Relaxed structures from a DFT study of the reaction O-H* + Sn(NMe2)4 → O-Sn(NMe2)3* + HNMe2 (first ligand exchange) on hydroxylated bixbyite In2O3(111), with 3.4 bridging OH per nm²

They can include metastable forms and reference structures, such as a clean host or a free molecule. Learned potentials proposed many of the starting structures, and made any amorphous part.

A slab (C6H29In48N3O78Sn), relaxed in r2SCAN+rVV10 with the first 49 atoms held:
165
Lattice="14.3236 0 0 -7.1618 12.4046 0 0 0 30" pbc="T T F"
H 4.276 0.312 6.001
H 11.913 3.546 6
H 5.291 8.563 6
H 0.086 6.326 6.257
H -1.729 9.163 6.256
H 1.632 9.319 6.257
O 4.125 0.157 6.938
O 12.12 3.493 6.937
O 5.232 8.755 6.94
O -0.043 6.332 7.211
O 1.694 9.202 7.21
O -1.659 9.272 7.21
O 3.449 5.996 7.622
O -3.697 6.417 7.621
O 0.241 12.394 7.621
O 8.838 3.029 7.812
O 5.363 3.233 7.812
O 7.277 6.14 7.812
O 10.528 0.131 7.859
O 2.008 3.218 7.858
O 8.942 9.053 7.859
In -1.904 5.331 8.169
In 3.492 8.091 8.17
In -1.595 11.385 8.169
In 3.666 1.933 8.328
In 7.031 1.986 8.265
In 10.812 2.209 8.328
In 9.084 5.096 8.264
In 5.364 5.319 8.264
In 7 8.26 8.328
In -0.003 8.269 8.389
In 1.7 5.216 8.525
In -3.497 8.32 8.525
In 1.79 11.269 8.525
In 0.347 2.245 8.673
In -5.394 10.978 8.673
In 5.04 11.583 8.672
O 1.87 0.644 8.817
O 12.826 1.298 8.816
O 6.782 10.46 8.818
O -0.257 4.351 9.133
O 3.517 10.007 9.134
O -3.268 10.448 9.133
O 5.279 0.783 9.196
O 11.002 4.181 9.196
O 5.197 7.437 9.195
O -1.653 7.294 9.305
O 1.667 7.327 9.305
O -0.021 10.185 9.306
O 7.317 2.255 10.323
O 5.457 4.944 10.326
O 8.723 5.215 10.329
O 10.553 1.845 10.525
O 3.479 2.342 10.525
O 7.45 8.219 10.525
O 1.942 4.886 10.69
O -3.909 8.281 10.689
O 1.961 11.64 10.694
O 0.296 2.023 10.846
O -5.561 11.143 10.847
O 5.247 11.642 10.851
In 2.055 0.873 11.176
In 5.411 1.289 11.2
In 12.541 1.344 11.158
In 10.506 4.051 11.206
In 5.569 7.074 11.203
In 6.882 10.191 11.164
In 0.006 4.141 11.31
In -3.585 10.336 11.308
In 3.554 10.311 11.336
In 7.166 4.137 11.367
In -2.058 7.396 11.45
In 8.76 1.2 11.451
In 3.822 4.218 11.451
In 1.793 6.932 11.462
In 8.903 6.99 11.461
In 0.278 10.482 11.464
O -0.29 6.256 11.772
O 1.879 9.008 11.823
O -1.611 9.535 11.756
O -1.926 3.392 11.939
O 5.199 9.04 11.943
O -3.264 12.386 11.954
O 6.874 0.064 12.111
O 10.847 5.933 12.133
O 3.772 6.413 12.121
O 5.607 3.041 12.375
O 8.891 3.332 12.377
O 6.995 6.035 12.38
O 12.671 0.946 13.291
O 1.65 0.975 13.324
O 7.194 10.483 13.31
O 9.134 0.852 13.458
O 0.274 3.948 13.492
O 3.335 4.058 13.452
O 9.027 7.488 13.463
O -3.878 10.203 13.492
O 3.565 10.625 13.511
O 1.504 6.939 13.831
O -1.859 7.636 13.802
O 0.352 10.259 13.758
In -0.353 6.032 13.939
In -1.768 9.708 13.923
In -1.681 3.059 14.099
In 2.06 9.054 14.081
In 5.369 9.424 14.097
In -3.675 12.345 14.118
In 7.156 12.396 14.235
In 7.325 0.024 14.282
In 3.528 6.033 14.304
In -3.668 6.35 14.323
In 10.867 0.18 14.408
In 5.243 3.154 14.444
In 1.9 2.926 14.461
In 8.976 2.953 14.452
In 7.287 6.29 14.451
In 8.754 9.297 14.465
O -2.001 5.063 14.779
O 3.851 8.101 14.758
O -1.782 11.622 14.796
O 7.062 2.114 14.896
O 8.964 5.052 14.899
O 5.485 5.216 14.906
O 10.908 2.275 15.01
O 3.685 1.837 15.053
O 6.923 8.301 15.056
O 0.029 1.94 15.404
O -5.491 11.404 15.411
O 5.445 11.459 15.364
O 2.231 4.733 15.741
O -4.1 8.126 15.713
O 2.001 12.033 15.755
H -0.563 8.331 16.11
H -0.415 10.1 16.287
H 5.185 11.281 16.304
H -0.124 1.946 16.355
N 1.414 9.015 16.441
H -5.439 11.513 16.366
H 2.6 4.571 16.615
H 1.354 6.914 16.636
H -4.307 7.929 16.631
C -0.042 9.136 16.646
H 2.931 7.634 16.929
H 4.682 8.77 16.982
C 1.865 7.77 17.088
Sn 2.237 10.805 17.222
H 7.296 0.491 17.612
H -0.313 9.043 17.706
N 4.232 10.686 17.753
C 4.876 9.376 17.869
H 5.962 9.515 17.93
H 1.642 7.769 18.164
H -0.915 11.71 18.419
C 0.002 12.312 18.526
H 11.25 0.121 18.779
H 4.561 8.818 18.763
N 1.183 11.51 18.797
C 4.576 11.555 18.877
H 5.662 11.716 18.886
H 7.001 0.615 19.349
H 4.3 11.132 19.853
H 0.198 10.019 19.975
C 1.063 10.704 19.993
H 1.963 10.101 20.146
H 0.945 11.348 20.874

A slab (C6H29In48N3O78Sn), relaxed in r2SCAN+rVV10 with the first 49 atoms held:
165
Lattice="14.3236 0 0 -7.1618 12.4046 0 0 0 30" pbc="T T F"
H 4.276 0.312 6.001
H 11.913 3.546 6
H 5.291 8.563 6
H 0.086 6.326 6.257
H -1.729 9.163 6.256
H 1.632 9.319 6.257
O 4.125 0.157 6.938
O 12.12 3.493 6.937
O 5.232 8.755 6.94
O -0.043 6.332 7.211
O 1.694 9.202 7.21
O -1.659 9.272 7.21
O 3.449 5.996 7.622
O -3.697 6.417 7.621
O 0.241 12.394 7.621
O 8.838 3.029 7.812
O 5.363 3.233 7.812
O 7.277 6.14 7.812
O 10.528 0.131 7.859
O 2.008 3.218 7.858
O 8.942 9.053 7.859
In -1.904 5.331 8.169
In 3.492 8.091 8.17
In -1.595 11.385 8.169
In 3.666 1.933 8.328
In 7.031 1.986 8.265
In 10.812 2.209 8.328
In 9.084 5.096 8.264
In 5.364 5.319 8.264
In 7 8.26 8.328
In -0.003 8.269 8.389
In 1.7 5.216 8.525
In -3.497 8.32 8.525
In 1.79 11.269 8.525
In 0.347 2.245 8.673
In -5.394 10.978 8.673
In 5.04 11.583 8.672
O 1.87 0.644 8.817
O 12.826 1.298 8.816
O 6.782 10.46 8.818
O -0.257 4.351 9.133
O 3.517 10.007 9.134
O -3.268 10.448 9.133
O 5.279 0.783 9.196
O 11.002 4.181 9.196
O 5.197 7.437 9.195
O -1.653 7.294 9.305
O 1.667 7.327 9.305
O -0.021 10.185 9.306
O 7.317 2.255 10.323
O 5.457 4.944 10.326
O 8.722 5.215 10.329
O 10.553 1.845 10.526
O 3.479 2.342 10.525
O 7.45 8.219 10.524
O 1.942 4.886 10.69
O -3.909 8.281 10.689
O 1.961 11.639 10.694
O 0.296 2.023 10.846
O -5.561 11.143 10.847
O 5.247 11.642 10.851
In 2.055 0.873 11.175
In 5.411 1.289 11.2
In 12.541 1.344 11.158
In 10.505 4.051 11.206
In 5.569 7.073 11.203
In 6.882 10.191 11.164
In 0.006 4.141 11.31
In -3.585 10.336 11.308
In 3.554 10.311 11.335
In 7.166 4.137 11.367
In 8.759 1.2 11.451
In 3.822 4.218 11.451
In 1.793 6.932 11.462
In 8.904 6.99 11.461
In -2.058 7.396 11.45
In 0.278 10.481 11.464
O -0.289 6.256 11.773
O 1.879 9.007 11.823
O -1.611 9.534 11.756
O -1.926 3.392 11.94
O 5.199 9.04 11.942
O -3.265 12.386 11.954
O 6.874 0.064 12.111
O 10.847 5.932 12.133
O 3.772 6.414 12.122
O 5.608 3.041 12.375
O 8.891 3.331 12.378
O 6.995 6.034 12.38
O 12.67 0.947 13.291
O 1.65 0.976 13.324
O 7.195 10.484 13.309
O 9.133 0.852 13.459
O 0.274 3.948 13.493
O 3.336 4.059 13.453
O 9.028 7.487 13.463
O -3.878 10.203 13.491
O 3.564 10.626 13.51
O 1.504 6.941 13.835
O -1.86 7.635 13.8
O 0.352 10.257 13.756
In -0.354 6.032 13.939
In -1.768 9.707 13.924
In -1.681 3.059 14.099
In 2.06 9.056 14.082
In 5.37 9.425 14.095
In -3.675 12.346 14.117
In 7.156 12.396 14.234
In 7.324 0.024 14.281
In 3.528 6.034 14.305
In 10.656 6.349 14.323
In 10.866 0.179 14.407
In 5.243 3.154 14.444
In 1.9 2.926 14.462
In 8.975 2.953 14.452
In 7.288 6.29 14.45
In 8.755 9.297 14.464
O -2.001 5.062 14.779
O 3.851 8.102 14.761
O -1.783 11.622 14.793
O 7.062 2.114 14.898
O 8.964 5.051 14.899
O 5.485 5.218 14.906
O 10.908 2.273 15.013
O 3.686 1.837 15.053
O 6.923 8.302 15.054
O 0.028 1.939 15.404
O -5.49 11.404 15.41
O 5.445 11.458 15.36
O 2.231 4.733 15.743
O -4.1 8.126 15.711
O 1.996 12.026 15.755
H -0.545 8.32 16.086
H -0.421 10.09 16.288
H 5.182 11.269 16.298
H -0.124 1.946 16.354
H -5.432 11.514 16.365
N 1.416 9.021 16.452
H 2.604 4.568 16.614
H 1.373 6.919 16.63
H -4.296 7.936 16.633
C -0.044 9.126 16.64
H 2.939 7.649 16.951
H 4.705 8.748 16.98
C 1.87 7.776 17.096
Sn 2.248 10.8 17.223
H 7.315 0.471 17.627
H -0.325 9.025 17.695
N 4.251 10.667 17.738
C 4.911 9.366 17.856
H 5.997 9.517 17.89
H 1.631 7.764 18.168
C 7.464 0.188 18.672
H 11.253 0.107 18.752
H 4.623 8.816 18.763
N 1.117 11.398 18.776
C 4.608 11.554 18.844
H 5.687 11.75 18.816
H 6.474 0.018 19.117
H 7.919 1.049 19.185
H 4.376 11.131 19.831
H 2.015 10.088 20.15
C 1.394 10.988 20.131
H 0.463 10.753 20.666
H 1.916 11.765 20.714

A slab (C6H29In48N3O78Sn), relaxed in r2SCAN+rVV10 with the first 49 atoms held:
165
Lattice="14.3236 0 0 -7.1618 12.4046 0 0 0 30" pbc="T T F"
H 4.276 0.312 6.001
H 11.913 3.546 6
H 5.291 8.563 6
H 0.086 6.326 6.257
H -1.729 9.163 6.256
H 1.632 9.319 6.257
O 4.125 0.157 6.938
O 12.12 3.493 6.937
O 5.232 8.755 6.94
O -0.043 6.332 7.211
O 1.694 9.202 7.21
O -1.659 9.272 7.21
O 3.449 5.996 7.622
O -3.696 6.416 7.621
O 0.241 12.394 7.621
O 8.838 3.029 7.812
O 5.363 3.233 7.812
O 7.277 6.14 7.812
O 10.528 0.13 7.859
O 2.008 3.218 7.858
O 8.942 9.052 7.859
In -1.904 5.331 8.169
In 3.492 8.091 8.17
In -1.595 11.385 8.169
In 3.666 1.933 8.328
In 7.031 1.986 8.265
In 10.812 2.209 8.328
In 9.084 5.096 8.264
In 5.364 5.319 8.264
In 7 8.26 8.328
In -0.003 8.269 8.389
In 1.7 5.216 8.525
In -3.497 8.32 8.525
In 1.79 11.269 8.525
In 0.347 2.245 8.673
In -5.394 10.978 8.673
In 5.04 11.583 8.672
O 1.87 0.644 8.817
O 12.826 1.298 8.816
O 6.782 10.46 8.818
O -0.257 4.351 9.133
O 3.517 10.007 9.134
O -3.268 10.448 9.133
O 5.279 0.783 9.196
O 11.002 4.181 9.196
O 5.198 7.437 9.195
O -1.653 7.294 9.305
O 1.667 7.327 9.305
O -0.021 10.185 9.306
O 5.46 4.946 10.323
O 8.722 5.168 10.34
O 7.34 2.206 10.352
O 3.477 2.351 10.511
O 7.45 8.204 10.52
O 10.532 1.828 10.58
O 1.949 4.892 10.68
O -3.906 8.262 10.679
O 1.951 11.662 10.727
O 0.305 2.03 10.834
O -5.561 11.141 10.831
O 5.26 11.645 10.839
In 2.061 0.873 11.146
In 12.553 1.349 11.141
In 5.415 1.288 11.196
In 10.484 4.009 11.221
In 5.569 7.072 11.207
In 6.889 10.177 11.164
In 0.015 4.152 11.293
In -3.588 10.326 11.295
In 3.577 10.34 11.317
In 7.164 4.102 11.374
In 3.82 4.224 11.448
In 1.789 6.935 11.447
In 8.903 6.966 11.449
In -2.062 7.378 11.445
In 0.261 10.5 11.465
In 8.758 1.181 11.617
O -0.282 6.261 11.768
O 1.877 9.037 11.771
O -1.599 9.532 11.758
O -1.907 3.401 11.899
O -3.263 12.384 11.928
O 5.192 9.039 11.958
O 10.841 5.902 12.123
O 3.763 6.434 12.126
O 6.858 0.058 12.172
O 5.567 3.051 12.351
O 6.996 6.011 12.367
O 8.873 3.265 12.451
O 12.735 0.938 13.26
O 1.654 0.997 13.284
O 7.229 10.464 13.272
O 9.031 7.479 13.44
O -3.909 10.175 13.429
O 0.292 3.972 13.471
O 3.31 4.092 13.455
O 3.594 10.682 13.489
O 9.05 0.74 13.728
O 1.494 6.996 13.799
O -1.873 7.615 13.765
In 2.105 9.098 13.932
In -1.816 9.665 13.925
O 0.348 10.218 13.866
In -1.63 3.104 14.043
In -0.336 6.057 13.95
In 5.375 9.43 14.137
In -3.731 12.344 14.078
In -7.118 12.378 14.2
In 3.496 6.081 14.323
In 10.656 6.347 14.307
In 7.135 0.037 14.364
In 10.991 0.225 14.383
In 5.171 3.208 14.416
In 7.277 6.3 14.431
In 8.747 9.288 14.43
In 1.891 2.939 14.469
In 8.931 2.981 14.581
O 10.953 2.351 14.815
O -1.975 5.09 14.794
O 3.775 8.164 14.777
O -1.915 11.559 14.766
O 6.936 2.159 14.858
O 8.956 5.108 14.917
O 5.452 5.265 14.895
O 3.655 1.839 15.046
O 6.924 8.288 15.033
O 5.687 11.306 15.334
O 0.057 1.941 15.386
O -5.437 11.408 15.372
O 2.176 4.801 15.695
O -4.07 8.163 15.667
H 5.229 11.463 16.176
H -0.083 1.944 16.339
H -5.411 11.532 16.326
O 3.451 12.199 16.415
H 2.352 4.777 16.64
H -4.22 8.02 16.606
H -0.213 10.058 16.581
H 1.546 10.354 16.578
N 0.34 12.09 16.68
N 9.012 2.79 16.974
C 0.589 10.671 17.001
H 5.993 1.115 17.058
H 11.11 2.996 17.071
H 10.206 4.506 17.141
H -1.702 11.849 17.123
H 6.919 2.974 17.161
H 7.82 4.489 17.202
Sn 9.214 0.731 17.33
C 6.277 0.117 17.388
C 7.821 3.448 17.538
C 10.22 3.468 17.485
H 0.624 10.509 18.085
H 6.419 0.099 18.476
H 7.825 3.442 18.634
H 10.252 3.458 18.583
H 3.889 11.491 18.955
N 9.384 0.309 19.31
C 3.462 12.101 19.752
H 7.841 1.568 19.979
H 11.381 0.435 20.062
C 8.797 1.165 20.318
H 9.441 2.013 20.606
H 3.269 11.449 20.615
H 8.601 0.585 21.231

A slab (C6H29In48N3O78Sn), relaxed in r2SCAN+rVV10 with the first 49 atoms held:
165
Lattice="14.3236 0 0 -7.1618 12.4046 0 0 0 30" pbc="T T F"
H 4.276 0.312 6.001
H 11.913 3.546 6
H 5.291 8.563 6
H 0.086 6.326 6.257
H -1.729 9.163 6.256
H 1.632 9.319 6.257
O 4.125 0.157 6.938
O 12.12 3.493 6.937
O 5.232 8.755 6.94
O -0.043 6.332 7.211
O 1.694 9.202 7.21
O -1.659 9.272 7.21
O 3.449 5.996 7.622
O -3.696 6.416 7.621
O 0.241 12.394 7.621
O 8.838 3.029 7.812
O 5.363 3.233 7.812
O 7.277 6.14 7.812
O 10.528 0.13 7.859
O 2.008 3.218 7.858
O 8.942 9.052 7.859
In -1.904 5.331 8.169
In 3.492 8.091 8.17
In -1.595 11.385 8.169
In 3.666 1.933 8.328
In 7.031 1.986 8.265
In 10.812 2.209 8.328
In 9.084 5.096 8.264
In 5.364 5.319 8.264
In 7 8.26 8.328
In -0.003 8.269 8.389
In 1.7 5.216 8.525
In -3.497 8.32 8.525
In 1.79 11.269 8.525
In 0.347 2.245 8.673
In -5.394 10.978 8.673
In 5.04 11.583 8.672
O 1.87 0.644 8.817
O 12.826 1.298 8.816
O 6.782 10.46 8.818
O -0.257 4.351 9.133
O 3.517 10.007 9.134
O -3.268 10.448 9.133
O 5.279 0.783 9.196
O 11.002 4.181 9.196
O 5.198 7.437 9.195
O -1.653 7.294 9.305
O 1.667 7.327 9.305
O -0.021 10.185 9.306
O 7.331 2.235 10.334
O 5.443 4.947 10.334
O 8.728 5.176 10.341
O 10.535 1.829 10.545
O 3.472 2.363 10.531
O 7.448 8.203 10.522
O 1.959 4.908 10.694
O -3.909 8.268 10.686
O 1.947 11.646 10.707
O 0.307 2.039 10.831
O -5.555 11.145 10.827
O 5.249 11.637 10.842
In 12.551 1.357 11.121
In 2.05 0.873 11.166
In 5.377 1.322 11.179
In 10.492 4.028 11.209
In 5.567 7.074 11.22
In 6.888 10.18 11.157
In 0.006 4.16 11.296
In -3.591 10.334 11.301
In 3.554 10.298 11.314
In 7.163 4.11 11.363
In 8.77 1.172 11.54
In 3.817 4.245 11.492
In 1.816 6.94 11.483
In 8.906 6.975 11.46
In -2.056 7.385 11.454
In 0.258 10.48 11.451
O -0.273 6.273 11.777
O 1.846 9.02 11.826
O -1.618 9.533 11.756
O -1.928 3.413 11.907
O 5.199 9.039 11.979
O -3.27 12.391 11.956
O 6.855 0.095 12.067
O 10.838 5.916 12.13
O 3.792 6.444 12.205
O 5.594 3.045 12.383
O 8.891 3.228 12.409
O 7.014 6.008 12.36
O 12.692 0.995 13.213
O 7.284 10.454 13.248
O 1.618 0.969 13.306
O 0.272 3.96 13.449
O 3.507 10.629 13.434
O 3.316 4.086 13.494
O 9.026 7.449 13.474
O -3.891 10.172 13.458
O 9.071 0.693 13.698
O 1.547 6.982 13.813
O -1.845 7.615 13.789
O 0.283 10.333 13.756
In -0.313 6.029 13.947
In -1.815 9.681 13.933
In -1.673 3.061 14.071
In 1.992 9.141 14.07
In 5.39 9.548 14.125
In -3.755 12.33 14.112
In 7.078 0.087 14.18
In 7.14 12.369 14.221
In 10.665 6.323 14.322
In 11.02 0.13 14.361
In 1.86 2.913 14.446
In 5.181 3.177 14.443
In 3.483 6.056 14.445
In 7.293 6.279 14.424
In 8.746 9.278 14.446
In 8.968 2.909 14.496
O -1.984 5.054 14.77
O -1.887 11.606 14.803
O 7.001 2.125 14.892
O 8.956 5.012 14.886
O 5.469 5.235 14.862
O 3.649 1.832 15.037
O 10.915 2.223 14.98
O 3.808 8.243 14.977
O 6.892 8.289 15.015
O 5.534 11.458 15.223
O -0.003 1.964 15.368
O -5.453 11.383 15.39
O 2.029 4.736 15.672
O -4.078 8.118 15.679
H -0.53 7.717 16.09
H -0.17 1.954 16.316
H 0.962 6.752 16.315
N 1.24 8.852 16.342
O 3.337 10.706 16.315
H 4.284 10.972 16.269
H -5.418 11.496 16.346
H -0.476 10.094 16.433
H 2.234 4.68 16.609
C 0.435 7.659 16.619
H -4.181 7.992 16.626
H 1.072 10.931 16.663
H 5.772 7.218 16.814
C 0.522 10.017 16.881
Sn 3.249 8.776 17.017
H 5.499 5.549 17.319
N 3.779 6.761 17.344
C 5.225 6.589 17.523
H 0.193 7.58 17.687
H 0.393 9.939 17.968
H 3.327 4.926 18.239
H 1.985 6.094 18.241
C 3.066 5.99 18.35
H 5.564 6.837 18.539
H 2.439 11.327 18.508
N 3.294 9.455 18.968
C 3.055 10.856 19.267
H 3.989 11.435 19.34
H 3.318 6.251 19.388
H 4.368 7.834 19.772
C 4.131 8.869 19.992
H 5.082 9.412 20.119
H 2.545 10.938 20.237
H 3.616 8.895 20.964

A slab (C6H29In48N3O78Sn), relaxed in r2SCAN+rVV10 with the first 49 atoms held:
165
Lattice="14.3236 0 0 -7.1618 12.4046 0 0 0 30" pbc="T T F"
H 4.276 0.312 6.001
H 11.913 3.546 6
H 5.291 8.563 6
H 0.086 6.326 6.257
H -1.729 9.163 6.256
H 1.632 9.319 6.257
O 4.125 0.157 6.938
O 12.12 3.493 6.937
O 5.232 8.755 6.94
O -0.043 6.332 7.211
O 1.694 9.202 7.21
O -1.659 9.272 7.21
O 3.449 5.996 7.622
O -3.697 6.417 7.621
O 0.241 12.394 7.621
O 8.838 3.029 7.812
O 5.363 3.233 7.812
O 7.277 6.14 7.812
O 10.528 0.131 7.859
O 2.008 3.218 7.858
O 8.942 9.053 7.859
In -1.904 5.331 8.169
In 3.492 8.091 8.17
In -1.595 11.385 8.169
In 3.666 1.933 8.328
In 7.031 1.986 8.265
In 10.812 2.209 8.328
In 9.084 5.096 8.264
In 5.364 5.319 8.264
In 7 8.26 8.328
In -0.003 8.269 8.389
In 1.7 5.216 8.525
In -3.497 8.32 8.525
In 1.79 11.269 8.525
In 0.347 2.245 8.673
In -5.394 10.978 8.673
In 5.04 11.583 8.672
O 1.87 0.644 8.817
O 12.826 1.298 8.816
O 6.782 10.46 8.818
O -0.257 4.351 9.133
O 3.517 10.007 9.134
O -3.268 10.448 9.133
O 5.279 0.783 9.196
O 11.002 4.181 9.196
O 5.197 7.437 9.195
O -1.653 7.294 9.305
O 1.667 7.327 9.305
O -0.021 10.185 9.306
O 5.46 4.946 10.323
O 8.722 5.168 10.341
O 7.34 2.205 10.352
O 3.477 2.351 10.511
O 7.45 8.203 10.52
O 10.531 1.828 10.581
O 1.949 4.892 10.68
O -3.906 8.262 10.679
O 1.951 11.662 10.727
O 0.305 2.03 10.834
O -5.561 11.141 10.831
O 5.26 11.645 10.839
In 2.061 0.873 11.146
In 12.553 1.35 11.141
In 5.415 1.288 11.196
In 10.484 4.008 11.221
In 5.569 7.071 11.207
In 6.888 10.177 11.164
In 0.015 4.152 11.293
In -3.589 10.326 11.295
In 3.576 10.34 11.317
In 7.164 4.101 11.374
In 3.82 4.224 11.447
In 1.789 6.935 11.447
In 8.904 6.966 11.45
In -2.063 7.378 11.445
In 0.261 10.499 11.464
In 8.759 1.18 11.618
O -0.283 6.261 11.767
O 1.877 9.037 11.771
O -1.599 9.532 11.758
O -1.908 3.401 11.9
O -3.263 12.384 11.927
O 5.191 9.039 11.957
O 10.84 5.902 12.123
O 3.763 6.433 12.125
O 6.859 0.058 12.173
O 5.567 3.051 12.351
O 6.996 6.011 12.367
O 8.873 3.264 12.453
O 12.734 0.938 13.26
O 1.654 0.996 13.284
O 7.226 10.464 13.272
O 9.03 7.479 13.441
O -3.91 10.175 13.429
O 0.292 3.972 13.471
O 3.31 4.092 13.455
O 3.593 10.682 13.489
O 9.051 0.74 13.731
O 1.494 6.996 13.799
O -1.874 7.614 13.765
In -0.336 6.057 13.95
In 2.104 9.098 13.932
In -1.816 9.665 13.925
O 0.347 10.217 13.868
In -1.63 3.103 14.043
In 5.374 9.429 14.136
In -3.731 12.344 14.077
In -7.118 12.379 14.198
In 3.496 6.08 14.323
In 10.656 6.347 14.307
In 7.134 0.036 14.364
In 10.992 0.223 14.388
In 5.171 3.208 14.416
In 7.277 6.3 14.432
In 8.747 9.289 14.43
In 1.891 2.939 14.469
In 8.932 2.981 14.582
O 10.954 2.35 14.818
O -1.975 5.089 14.794
O 3.775 8.163 14.777
O -1.916 11.559 14.765
O 6.935 2.159 14.858
O 8.956 5.108 14.917
O 5.452 5.265 14.895
O 3.655 1.839 15.046
O 6.924 8.289 15.034
O 5.682 11.311 15.332
O 0.056 1.941 15.386
O -5.439 11.407 15.372
O 2.176 4.801 15.696
O -4.07 8.164 15.668
H 5.234 11.462 16.18
H -0.084 1.945 16.339
H -5.411 11.531 16.326
O 3.448 12.2 16.422
H 2.353 4.775 16.64
H -4.218 8.023 16.607
H -0.218 10.057 16.588
H 1.54 10.353 16.573
N 0.336 12.09 16.679
N 9.007 2.793 16.972
C 0.587 10.672 17.001
H 5.991 1.117 17.062
H 11.105 3.003 17.068
H -1.708 11.851 17.117
H 6.914 2.974 17.157
H 7.814 4.491 17.202
H 10.197 4.51 17.155
Sn 9.208 0.733 17.33
C 6.272 0.116 17.387
C 7.816 3.449 17.536
C 10.215 3.469 17.488
H 0.628 10.512 18.086
H 6.414 0.092 18.475
H 7.819 3.44 18.632
H 10.248 3.448 18.586
H 3.894 11.527 18.977
N 9.365 0.317 19.312
C 3.442 12.122 19.773
H 7.796 1.558 19.959
H 11.343 0.463 20.105
C 8.75 1.162 20.313
H 9.38 2.016 20.616
H 3.242 11.458 20.624
H 8.545 0.578 21.22
